Relaxed surfaces of BaZnAl4Si2 (P4/mmm)

Miller indices refer to the conventional cell with roughly a = 4.2 Å, c = 9.4 Å. A slab's termination, or an adsorbate's site, needn't be the most stable one. Unless it was free, the lattice is the bulk crystal's, which may come from another functional.

A (001) slab (16 Al, 4 Ba, 8 Si and 4 Zn atoms), relaxed in PBEsol:
32
Lattice="5.9547 0 0 0 5.9547 0 0 0 33.9429" pbc="T T F"
Ba 0 0 8.312
Si 2.977 0 9.513
Si 0 2.977 9.513
Al 1.525 1.525 10.987
Al 4.43 1.525 10.987
Al 1.525 4.43 10.987
Al 4.43 4.43 10.987
Zn 0 0 12.373
Zn 2.977 2.977 12.472
Al 1.475 1.475 13.854
Al 4.48 1.475 13.854
Al 1.475 4.48 13.854
Al 4.48 4.48 13.854
Si 2.977 0 15.303
Si 0 2.977 15.303
Ba 0 0 16.971
Ba 2.977 2.977 16.971
Si 2.977 0 18.639
Si 0 2.977 18.639
Al 1.475 1.475 20.089
Al 4.48 1.475 20.089
Al 1.475 4.48 20.089
Al 4.48 4.48 20.089
Zn 2.977 2.977 21.471
Zn 0 0 21.57
Al 1.525 1.525 22.956
Al 4.43 1.525 22.956
Al 1.525 4.43 22.956
Al 4.43 4.43 22.956
Si 2.977 0 24.43
Si 0 2.977 24.43
Ba 0 0 25.631
